Relaxed structures from a DFT study of these cases:
- an O vacancy with added N near the interface of amorphous Al2O3 on amorphous In3GaZn2O8
- an O vacancy near the interface of amorphous Al2O3 on amorphous In3GaZn2O8

They can include metastable forms and reference structures, such as a clean host or a free molecule. Learned potentials proposed many of the starting structures, and made any amorphous part.

A periodic cell (Al52Ga10In30NO157Zn20, charge +3, net moment 2 μB), relaxed in r2SCAN:
270
Lattice="11 0 0 0 11 0 0 0 26.1985" pbc="T T T"
O 9.885 4.804 0.26
N 10.704 9.669 0.313
In 8.31 3.467 0.398
In 2.615 3.662 0.519
O 7.359 9.083 0.514
Zn 3.488 0.219 0.708
O 5.651 7.049 0.677
O 1.324 7.372 0.74
O 6.05 3.19 1.143
Ga 5.842 5.189 1.094
In 3.545 7.325 1.069
Zn 7.298 10.913 1.086
O 3.929 5.122 1.44
In 0.082 5.903 1.527
Zn 0.053 2.464 1.587
O 3.098 9.507 1.603
Zn 1.151 9.147 1.655
O 3.235 1.955 1.816
O 9.195 2.345 1.861
O 1.112 4.033 2.194
O 9.574 7.223 2.24
In 7.666 8.02 2.292
O 0.739 0.766 2.353
O 5.723 10.942 2.395
In 5.369 1.941 2.635
O 8.558 10.323 2.639
O 6.829 5.841 2.671
O 3.961 7.296 3.169
Ga 10.245 10.909 3.168
Ga 2.215 1.437 3.338
Zn 3.782 4.644 3.274
In 4.215 9.522 3.427
O 0.227 9.31 3.452
O 0.675 6.446 3.623
Zn 8.944 2.507 3.761
O 6.206 8.728 3.799
O 7.148 1.858 3.912
O 4.741 3.257 4.013
Ga 10.234 7.653 3.972
O 3.344 0.28 4.246
Zn 8.132 5.383 4.156
In 0.764 4.407 4.316
In 7.184 10.682 4.277
In 5.696 6.734 4.416
Zn 2.399 7.066 4.374
O 9.62 4.209 4.518
O 10.023 1.076 4.56
O 8.438 7.287 4.612
O 1.689 2.524 4.746
O 2.809 5.211 4.795
O 2.881 8.739 5.206
Zn 1.081 9.474 5.306
O 6.61 5.009 5.433
In 6.192 2.834 5.545
O 10.759 8.053 5.778
O 8.523 10.018 5.775
O 6.05 0.388 5.903
Zn 4.1 0.597 6.032
O 4.97 6.932 6.328
Zn 1.227 1.548 6.382
In 2.846 4.09 6.54
O 0.732 4.853 6.478
In 9.434 0.694 6.557
O 4.36 2.503 6.551
In 8.692 8.12 6.634
O 7.979 2.77 6.672
In 9.628 4.156 6.728
O 0.7 10.681 6.797
Zn 0.383 6.669 7.029
O 10.594 2.302 7.145
Zn 5.842 5.452 7.238
In 3.778 8.341 7.171
O 9.387 6.22 7.41
O 4.173 10.376 7.628
O 2.095 2.557 7.825
O 1.724 7.86 7.849
O 7.069 8.586 7.884
In 6.445 10.672 7.875
O 4.101 4.729 8.123
Ga 0.814 9.52 8.253
O 8.369 0.524 8.361
In 4.034 2.473 8.688
In 7.716 2.713 8.792
O 6.773 4.81 8.832
O 10.103 9.096 8.815
O 5.939 1.615 8.862
O 9.494 3.908 9.036
In 0.395 2.891 9.116
Zn 8.551 5.647 9.13
O 4.319 8.06 9.251
Zn 2.245 7.553 9.837
In 6.526 8.122 9.844
O 1.824 9.656 9.804
In 3.986 10.125 9.879
O 10.919 1.073 9.992
O 3.326 1.091 10.11
In 4.78 5.208 10.068
O 6.149 10.178 10.095
In 9.191 0.005 10.185
O 1.817 3.701 10.38
O 8.481 7.148 10.352
Ga 10.129 8.021 10.354
O 0.507 6.876 10.593
Zn 1.529 0.377 10.701
O 4.663 3.243 10.684
O 7.994 1.749 10.816
Zn 5.947 1.589 10.874
O 3.168 6.314 11.055
O 5.983 6.516 11.129
Ga 3.023 2.721 11.537
O 9.797 9.489 11.527
In 1.385 5.263 11.793
O 3.733 9.569 12.008
Zn 7.829 6.448 12.136
O 2.034 1.312 12.302
In 8.957 2.835 12.273
In 4.452 7.494 12.29
O 10.691 3.93 12.364
O 7.815 4.596 12.61
O 5.352 1.232 12.66
O 6.218 8.562 12.713
O 2.893 4.061 12.821
Zn 5.508 10.342 12.835
O 10.007 1.267 13.311
Ga 9.908 8.987 13.315
O 8.692 7.579 13.501
Ga 0.822 1.467 13.616
O 0.628 8.44 13.709
In 2.461 9.52 13.662
O 0.843 5.703 13.898
O 3.38 7.577 14.01
Al 10.885 4.276 14.078
Ga 5.898 2.066 14.177
O 7.758 2.452 14.297
O 5.654 3.897 14.323
Al 7.458 4.309 14.315
Zn 3.808 4.505 14.36
O 1.347 0.015 14.606
In 7.128 8.524 14.597
O 0.857 2.945 14.702
O 6.377 10.5 14.678
O 9.407 9.938 14.843
Al 0.761 7.112 14.882
O 9.385 4.566 14.974
In 9.155 1.076 15.257
O 7.242 5.778 15.374
O 3.074 9.439 15.746
O 10.231 7.286 15.822
Al 3.628 7.68 15.85
O 5.273 1.625 15.914
O 4.045 5.812 15.903
Al 8.958 6.042 15.93
O 5.608 7.743 15.973
O 1.907 6.907 16.179
Al 6.15 0.111 16.293
O 2.989 3.578 16.253
Al 9.794 8.974 16.313
Al 1.832 10.591 16.295
Al 5.747 5.92 16.427
Al 1.193 2.72 16.451
O 8.102 8.476 16.636
O 10.364 2.147 16.703
Al 2.383 5.249 16.707
O 7.828 0.469 16.802
O 1.994 1.23 16.91
Al 4.547 2.94 16.92
O 0.29 9.778 16.954
O 0.636 4.37 17.069
O 5.732 4.25 17.254
Al 9.774 3.667 17.438
O 5.514 9.911 17.412
O 8.89 5.247 17.515
Al 6.549 8.336 17.496
O 8.042 2.975 17.844
O 3.846 7.803 17.881
O 6.624 6.472 18.004
Al 7.273 4.554 18.131
O 2.598 10.35 18.218
Al 7.933 1.319 18.348
Al 4.078 9.47 18.319
O 4.192 2.099 18.414
O 2.546 5.369 18.47
Al 2.522 1.241 18.712
Al 0.85 9.711 18.682
O 1.449 2.701 18.903
Al 2.714 7.025 18.982
Al 1.092 4.472 19.086
O 6.479 0.718 19.167
O 1.352 8.091 19.173
O 6.841 8.639 19.25
O 10.174 3.607 19.258
O 10.188 9.187 19.32
O 9.348 0.989 19.37
O 0.032 5.846 19.467
O 0.815 0.329 19.559
Al 10.893 1.974 19.568
Al 7.245 6.925 19.705
Al 5.059 1.664 19.918
O 7.54 4.835 19.905
Al 10.711 7.537 19.932
Al 9.44 5.174 20.032
O 8.947 6.942 20.104
O 4.537 9.461 20.123
Al 6.402 10.107 20.256
Al 9.506 10.468 20.273
O 3.347 1.017 20.413
O 3.416 6.859 20.595
O 5.951 6.497 20.875
O 5.846 2.964 20.959
O 1.779 4.528 21.089
O 7.989 10.314 21.06
Al 4.85 7.888 21.229
O 0.438 2.055 21.301
Al 6.157 4.756 21.32
Al 1.007 0.338 21.424
O 5.566 0.459 21.361
Al 3.834 10.618 21.453
O 0.338 7.421 21.62
O 2.134 9.953 21.557
O 10.474 10.521 21.725
O 9.769 4.897 21.805
Al 2.979 5.637 21.775
O 6.174 8.895 21.962
Al 6.459 1.756 22.22
Al 1.364 3.205 22.203
O 4.426 4.769 22.355
Al 1.749 8.345 22.409
O 8.175 2.128 22.521
Al 0.21 5.832 22.585
O 3.668 8.282 22.578
Al 7.59 9.642 22.629
Al 8.784 3.796 22.785
O 7.264 4.775 22.797
O 2.807 2.53 23.083
O 1.98 6.386 23.101
O 1.072 0.631 23.338
O 4.029 10.956 23.29
O 0.524 4.146 23.401
O 9.043 9.015 23.441
Al 10.556 10.075 23.403
Al 4.238 3.466 23.539
O 7.077 0.082 23.63
O 5.669 2.414 23.682
O 0.798 8.893 23.845
Al 2.727 0.908 23.891
Al 4.351 7.923 24.121
Al 8.443 1.423 24.224
O 5.615 6.769 24.181
Al 6.945 5.714 24.26
O 10.701 6.474 24.285
O 9.258 3.291 24.436
Al 5.443 10.836 24.392
O 9.899 0.411 24.532
Al 9.521 7.742 24.575
O 7.967 7.034 24.939
O 5.392 9.161 24.87
Al 1.505 6.751 24.985
Al 0.503 1.011 25.063
Al 10.902 4.153 25.09
O 3.115 7.468 25.224
O 4.149 3.461 25.304
O 2.174 0.603 25.528
Al 5.722 2.498 25.622
O 6.773 4.629 25.63
Al 6.52 7.974 25.631
O 7.481 1.677 25.724
O 1.418 5.08 25.704
O 5.026 0.814 25.794
O 0.502 2.582 25.833
O 9.998 8.76 26.035

A periodic cell (Al52Ga10In30NO157Zn20, charge +3, net moment 2 μB), relaxed in r2SCAN:
270
Lattice="11 0 0 0 11 0 0 0 26.1985" pbc="T T T"
O 9.865 4.873 0.276
In 8.311 3.505 0.354
O 10.567 9.633 0.413
In 2.585 3.732 0.46
O 5.588 7.04 0.547
Zn 3.47 0.275 0.722
O 7.392 9.154 0.65
O 1.329 7.482 0.764
In 3.519 7.366 1.048
Zn 7.365 0.033 1.125
O 6.04 3.2 1.115
Ga 5.835 5.219 1.066
O 3.92 5.15 1.415
In 0.118 5.963 1.503
Zn 0.049 2.515 1.576
O 3.108 9.572 1.615
Zn 1.159 9.212 1.698
O 3.238 2.01 1.813
O 9.187 2.367 1.828
O 1.117 4.078 2.181
O 0.736 0.801 2.339
O 9.62 7.266 2.264
O 5.763 10.992 2.431
In 7.759 8.138 2.452
In 5.368 1.989 2.642
O 6.813 5.917 2.647
O 8.577 10.374 2.699
O 3.971 7.346 3.139
Zn 3.748 4.652 3.237
Ga 10.264 10.963 3.212
Ga 2.22 1.477 3.326
In 4.23 9.568 3.428
O 0.248 9.368 3.483
O 0.719 6.487 3.622
Zn 8.952 2.568 3.734
O 7.161 1.921 3.917
O 6.201 8.776 3.867
O 4.764 3.323 4.01
Ga 10.295 7.686 3.992
Zn 8.135 5.444 4.128
O 3.352 0.328 4.247
In 0.772 4.45 4.308
In 7.175 10.754 4.307
In 5.664 6.749 4.398
Zn 2.435 7.103 4.377
O 9.624 4.269 4.503
O 10.041 1.159 4.571
O 8.47 7.355 4.596
O 1.695 2.566 4.732
O 2.83 5.244 4.784
O 2.909 8.778 5.207
Zn 1.116 9.517 5.328
O 6.637 5.062 5.427
In 6.205 2.891 5.55
O 10.784 8.093 5.795
O 8.544 10.072 5.775
O 6.062 0.456 5.93
Zn 4.108 0.642 6.037
O 4.953 6.945 6.319
Zn 1.234 1.592 6.372
O 4.37 2.55 6.548
In 2.859 4.133 6.537
O 0.744 4.893 6.47
In 9.429 0.759 6.56
In 8.714 8.177 6.643
O 7.994 2.807 6.676
In 9.635 4.2 6.719
O 0.719 10.724 6.806
Zn 0.399 6.703 7.042
O 10.608 2.351 7.144
Zn 5.854 5.494 7.237
In 3.798 8.377 7.175
O 9.395 6.262 7.401
O 4.184 10.412 7.632
O 2.106 2.594 7.818
O 1.742 7.898 7.851
O 7.076 8.621 7.883
In 6.45 10.71 7.891
O 4.111 4.761 8.126
Ga 0.827 9.557 8.256
O 8.378 0.556 8.366
In 4.04 2.503 8.688
In 7.727 2.748 8.799
O 6.784 4.841 8.823
O 10.113 9.119 8.809
O 5.947 1.651 8.867
O 9.505 3.943 9.033
In 0.405 2.922 9.115
Zn 8.561 5.68 9.121
O 4.334 8.092 9.254
Zn 2.257 7.579 9.837
In 6.536 8.149 9.85
O 1.832 9.681 9.812
In 3.993 10.151 9.892
O 10.929 1.096 9.978
O 3.332 1.117 10.109
In 4.791 5.228 10.069
O 6.158 10.206 10.103
In 9.203 0.027 10.187
O 8.491 7.175 10.348
Ga 10.142 8.043 10.35
O 1.835 3.721 10.375
O 0.518 6.894 10.582
Zn 1.533 0.402 10.703
O 4.674 3.264 10.688
O 8.004 1.765 10.816
Zn 5.957 1.614 10.881
O 3.179 6.336 11.05
O 5.996 6.533 11.124
Ga 3.032 2.737 11.539
O 9.818 9.508 11.526
In 1.398 5.281 11.787
O 3.741 9.576 12.017
Zn 7.843 6.45 12.127
O 2.044 1.326 12.304
In 8.972 2.837 12.277
O 10.711 3.924 12.347
In 4.465 7.502 12.295
O 7.818 4.595 12.593
O 5.362 1.236 12.663
O 6.231 8.57 12.709
O 2.905 4.079 12.82
Zn 5.523 10.348 12.839
O 10.017 1.265 13.313
Ga 9.921 8.989 13.312
O 8.704 7.584 13.488
Ga 0.832 1.461 13.62
O 0.64 8.441 13.719
In 2.475 9.514 13.676
O 0.846 5.709 13.882
O 3.394 7.567 14.017
Al 10.902 4.274 14.059
Ga 5.905 2.062 14.186
O 7.766 2.448 14.295
O 5.664 3.893 14.318
Al 7.468 4.307 14.3
Zn 3.821 4.504 14.364
O 1.371 0.021 14.62
In 7.138 8.513 14.597
O 0.877 2.949 14.695
O 6.39 10.492 14.682
O 9.423 9.933 14.844
O 9.396 4.563 14.937
Al 0.77 7.105 14.885
In 9.152 1.063 15.257
O 7.256 5.77 15.365
O 10.237 7.271 15.823
O 3.074 9.42 15.757
O 5.282 1.608 15.919
O 4.057 5.795 15.915
Al 8.974 6.014 15.922
Al 3.638 7.663 15.861
O 5.617 7.726 15.973
O 1.915 6.878 16.18
Al 6.158 0.092 16.301
O 3.003 3.557 16.263
Al 9.802 8.962 16.314
Al 1.841 10.58 16.313
Al 1.205 2.702 16.438
Al 5.764 5.902 16.426
O 8.109 8.471 16.63
O 10.376 2.128 16.685
Al 2.4 5.227 16.725
O 7.836 0.447 16.811
O 1.996 1.219 16.938
Al 4.557 2.914 16.936
O 0.297 9.763 16.963
O 0.655 4.332 17.096
O 5.747 4.224 17.248
O 5.517 9.888 17.412
Al 9.784 3.623 17.459
O 8.9 5.199 17.495
Al 6.562 8.318 17.497
O 8.053 2.932 17.862
O 3.853 7.781 17.89
O 6.645 6.449 17.991
Al 7.287 4.516 18.125
O 2.606 10.328 18.23
Al 4.092 9.446 18.337
Al 7.944 1.275 18.371
O 4.211 2.068 18.431
O 2.556 5.348 18.489
Al 2.538 1.218 18.737
Al 0.856 9.685 18.692
O 1.468 2.673 18.966
Al 2.726 7.005 18.999
Al 1.093 4.446 19.092
O 6.493 0.659 19.186
O 1.355 8.062 19.172
O 6.866 8.609 19.247
O 10.184 3.57 19.27
O 10.193 9.161 19.33
O 9.361 0.957 19.397
O 0.022 5.817 19.458
O 0.816 0.295 19.586
Al 10.905 1.944 19.602
Al 7.25 6.889 19.698
Al 5.078 1.602 19.932
O 7.551 4.8 19.893
Al 10.709 7.507 19.93
Al 9.439 5.138 20.044
O 8.948 6.908 20.117
O 4.56 9.413 20.134
Al 6.425 10.052 20.282
Al 9.53 10.435 20.306
O 3.377 0.956 20.426
O 3.402 6.85 20.628
O 5.938 6.44 20.836
O 5.903 2.895 20.944
O 1.731 4.526 21.103
O 8.01 10.295 21.085
O 0.43 2.009 21.345
Al 6.148 4.702 21.3
Al 4.878 7.835 21.261
Al 1.005 0.293 21.444
O 5.584 0.4 21.396
Al 3.845 10.541 21.48
O 0.341 7.397 21.612
O 2.127 9.915 21.561
O 9.774 4.843 21.807
Al 2.981 5.592 21.772
O 10.492 10.451 21.771
O 6.233 8.831 21.95
Al 6.482 1.714 22.224
Al 1.361 3.183 22.209
O 4.386 4.615 22.233
Al 1.794 8.286 22.378
O 8.19 2.093 22.568
Al 0.222 5.796 22.552
O 3.7 8.343 22.568
Al 7.626 9.597 22.646
Al 8.768 3.78 22.811
O 7.248 4.738 22.785
O 2.784 2.462 23.085
O 2.001 6.4 23.085
O 4.035 10.911 23.323
O 1.071 0.536 23.369
O 0.565 4.143 23.415
Al 4.23 3.404 23.507
O 9.086 8.993 23.466
Al 10.63 10.021 23.468
O 7.107 0.031 23.665
O 5.672 2.368 23.684
Al 2.726 0.851 23.912
O 5.366 6.511 23.864
O 0.869 8.762 23.9
Al 4.372 7.858 24.099
Al 8.442 1.362 24.247
Al 6.808 5.717 24.205
O 10.614 6.406 24.234
Al 5.46 10.78 24.396
O 9.269 3.32 24.463
O 9.926 0.403 24.581
Al 9.434 7.665 24.572
O 5.49 9.072 24.807
Al 1.459 6.942 24.931
O 7.799 7.089 24.863
Al 0.498 1.11 25.049
Al 10.892 4.281 25.078
O 3.103 7.575 25.217
O 4.129 3.423 25.277
O 2.14 0.638 25.554
Al 5.701 2.462 25.619
O 6.766 4.666 25.617
O 7.486 1.654 25.748
O 1.389 5.232 25.71
O 5.032 0.764 25.795
O 0.538 2.687 25.823
Al 6.588 8.085 25.777
N 10.015 8.657 26.086

A periodic cell (Al52Ga10In30NO157Zn20, charge +2, net moment 1 μB), relaxed in r2SCAN:
270
Lattice="11 0 0 0 11 0 0 0 26.1985" pbc="T T T"
O 7.538 9.441 0.125
O 9.898 4.888 0.174
O 0.776 7.424 0.216
In 8.37 3.504 0.357
O 10.459 0.247 0.486
N 10.709 9.951 0.607
Zn 6.714 0.08 0.66
In 2.705 3.833 0.656
O 5.975 7.143 0.677
Zn 1.438 9.192 0.664
Zn 3.585 0.379 0.776
O 6.067 3.229 1.114
Ga 5.958 5.25 1.102
In 3.933 7.438 1.081
O 3.154 9.463 1.415
O 4.06 5.281 1.474
In 0.004 5.99 1.51
In 9.01 8.981 1.465
Zn 0.095 2.504 1.599
O 3.253 2.11 1.872
O 9.236 2.604 1.93
O 5.34 0.11 2.03
O 1.095 4.162 2.156
O 9.413 7.189 2.345
O 0.804 0.995 2.654
In 5.418 2.06 2.707
O 8.694 10.539 2.803
O 6.457 5.569 2.963
O 4.12 7.479 3.167
Ga 10.408 0.032 3.422
In 4.094 9.664 3.404
Ga 2.335 1.634 3.472
Zn 4.372 4.988 3.47
O 0.668 6.57 3.551
O 0.065 9.338 3.701
Zn 8.946 2.501 3.782
O 7.15 1.789 3.947
Zn 8.043 5.319 4.117
Ga 10.141 7.672 4.075
O 6.01 9.274 4.082
O 4.809 3.295 4.175
O 3.416 0.399 4.314
In 0.83 4.532 4.265
Zn 2.468 7.116 4.268
In 6.154 7.277 4.318
O 9.657 4.263 4.427
In 7.405 10.716 4.498
O 2.896 5.282 4.708
O 9.959 1.163 4.807
O 8.327 7.236 4.821
O 1.747 2.656 4.892
O 2.849 8.751 5.231
Zn 1.022 9.396 5.413
In 6.262 2.697 5.698
O 7.153 4.684 5.782
O 10.74 7.891 5.89
Zn 4.209 0.481 6.104
O 6.191 0.46 6.095
O 5.21 6.869 6.128
O 8.603 9.979 6.054
In 2.882 4.027 6.418
O 0.766 4.805 6.399
Zn 1.133 1.634 6.465
In 9.398 4.151 6.545
O 4.348 2.407 6.599
In 9.454 0.698 6.837
O 8.038 2.489 6.888
In 8.813 8.044 6.886
O 0.683 10.694 6.885
Zn 0.457 6.526 7.101
In 3.901 8.162 7.076
Zn 5.954 5.39 7.164
O 10.532 2.46 7.318
O 9.467 6.002 7.609
O 4.271 10.193 7.608
O 1.816 7.77 7.837
O 2.07 2.602 7.892
O 4.152 4.758 7.998
O 7.093 8.489 7.98
In 6.536 10.596 7.999
Ga 0.844 9.407 8.232
O 8.429 0.402 8.661
In 4.007 2.423 8.683
O 10.161 8.794 8.688
O 5.915 1.543 8.946
O 6.774 4.732 8.886
In 7.685 2.635 8.96
In 0.356 2.939 9.201
O 4.37 7.875 9.192
Zn 8.567 5.481 9.285
O 9.367 3.716 9.797
Zn 2.238 7.463 9.808
O 1.804 9.582 9.803
In 3.972 9.979 9.8
In 6.533 8.029 9.912
In 4.75 5.224 9.963
O 3.383 0.961 10.06
O 10.92 1.084 10.092
O 6.09 10.065 10.184
Ga 10.112 7.958 10.341
O 8.479 7.072 10.43
O 1.746 3.765 10.453
In 9.171 0.137 10.576
Zn 1.589 0.371 10.628
O 4.561 3.253 10.653
O 0.513 6.869 10.678
Zn 5.77 1.546 10.925
O 7.816 1.694 11.055
O 3.157 6.279 11.058
O 5.968 6.411 11.18
Ga 2.963 2.801 11.567
O 9.802 9.41 11.554
In 1.368 5.321 11.909
In 9.058 3.058 11.983
O 3.718 9.471 11.97
Zn 7.789 6.429 12.206
O 2.038 1.339 12.256
In 4.45 7.409 12.305
O 10.717 4.062 12.522
O 5.221 1.178 12.715
O 6.22 8.507 12.713
Zn 5.481 10.288 12.749
O 7.872 4.606 12.751
O 2.866 4.098 12.865
O 9.961 1.317 13.174
Ga 9.908 8.895 13.339
Ga 0.781 1.442 13.539
O 8.678 7.518 13.588
In 2.442 9.455 13.605
O 0.616 8.36 13.747
O 3.366 7.529 14.01
O 0.907 5.65 14.107
Ga 5.876 1.975 14.204
Al 10.902 4.251 14.248
O 5.61 3.821 14.329
O 7.698 2.408 14.438
Al 7.393 4.205 14.383
Zn 3.798 4.45 14.394
O 1.301 10.96 14.511
In 7.106 8.539 14.594
O 0.859 2.853 14.709
O 6.348 10.497 14.658
O 9.375 9.91 14.826
Al 0.751 7.106 14.992
In 9.146 1.058 15.175
O 9.448 4.473 15.283
O 7.226 5.679 15.439
O 3.076 9.43 15.691
Al 3.626 7.675 15.838
O 4.023 5.796 15.892
O 10.218 7.277 15.902
O 5.242 1.578 15.956
Al 8.898 6.082 16.034
O 5.595 7.708 15.95
Al 1.812 10.563 16.202
Al 6.145 0.081 16.292
O 2.979 3.553 16.251
O 1.927 6.952 16.259
Al 9.756 8.975 16.327
Al 5.708 5.889 16.443
Al 1.193 2.671 16.464
O 8.076 8.391 16.626
O 10.351 2.1 16.673
Al 2.392 5.245 16.665
O 7.837 0.401 16.78
O 2.013 1.175 16.841
Al 4.51 2.894 16.936
O 0.287 9.762 16.886
O 0.637 4.387 16.954
Al 9.67 3.677 17.209
O 5.656 4.23 17.292
O 5.499 9.874 17.396
Al 6.509 8.299 17.49
O 8.84 5.283 17.632
O 7.979 2.975 17.727
O 3.859 7.772 17.884
O 6.56 6.459 18.012
Al 7.208 4.529 18.142
O 2.59 10.308 18.183
Al 7.9 1.324 18.283
Al 4.064 9.44 18.309
O 4.122 2.061 18.429
O 2.503 5.337 18.444
Al 0.84 9.681 18.608
Al 2.469 1.186 18.661
O 1.413 2.695 18.748
Al 0.954 4.464 18.834
Al 2.684 6.995 18.958
O 6.434 0.747 19.119
O 10.158 3.598 19.085
O 1.327 8.074 19.134
O 6.813 8.633 19.235
O 10.148 9.166 19.214
O 9.32 0.998 19.293
O 0.802 0.321 19.433
O -0.001 5.847 19.36
Al 10.863 1.974 19.458
Al 7.208 6.92 19.705
Al 5.001 1.67 19.92
O 7.481 4.811 19.899
Al 9.398 5.153 19.872
Al 10.68 7.518 19.874
O 8.917 6.928 20.066
O 4.505 9.462 20.107
Al 6.359 10.126 20.205
Al 9.472 10.464 20.168
O 3.208 0.987 20.431
O 3.387 6.878 20.586
O 5.773 2.981 20.942
O 5.924 6.511 20.887
O 7.955 10.364 20.973
O 0.485 2.034 21.182
O 1.691 4.619 21.228
Al 4.827 7.904 21.238
Al 1.06 0.314 21.298
O 5.488 0.483 21.311
Al 6.136 4.765 21.338
Al 3.777 10.593 21.44
O 2.095 9.846 21.521
O 9.789 4.806 21.63
O 0.324 7.339 21.553
O 10.497 10.522 21.562
Al 2.989 5.67 21.791
O 6.145 8.951 21.925
Al 6.414 1.766 22.207
Al 1.367 3.137 22.178
O 8.128 2.191 22.428
O 4.407 4.795 22.379
Al 0.284 5.636 22.398
Al 1.676 8.27 22.387
O 3.676 8.254 22.628
Al 7.557 9.734 22.557
Al 8.788 3.835 22.698
O 7.296 4.854 22.768
O 2.788 2.497 23.098
O 2.002 6.44 23.109
O 1.049 0.501 23.28
O 9.017 9.141 23.312
Al 10.526 10.259 23.276
O 3.937 10.953 23.255
O 0.479 4.014 23.352
O 6.977 0.175 23.506
O 5.653 2.507 23.641
Al 4.185 3.487 23.561
O 0.466 8.785 23.788
Al 2.624 0.882 23.916
Al 8.43 1.566 24.146
O 10.688 6.255 24.06
Al 9.784 7.744 24.09
O 5.755 6.856 24.208
Al 4.376 7.892 24.173
O 9.844 0.549 24.31
Al 7.104 5.796 24.258
Al 5.377 10.835 24.278
O 9.191 3.349 24.371
O 8.188 7.169 24.796
Al 1.506 6.63 24.947
O 5.371 9.195 24.889
Al 10.916 4.177 25.041
Al 0.364 0.981 25.273
O 4.155 3.521 25.323
O 3.135 7.429 25.318
Al 6.704 8.075 25.535
O 2.125 0.532 25.563
O 7.456 1.769 25.645
Al 5.735 2.593 25.57
O 6.857 4.727 25.635
O 1.508 4.999 25.611
O 5.061 0.866 25.666
O 0.428 2.621 25.831
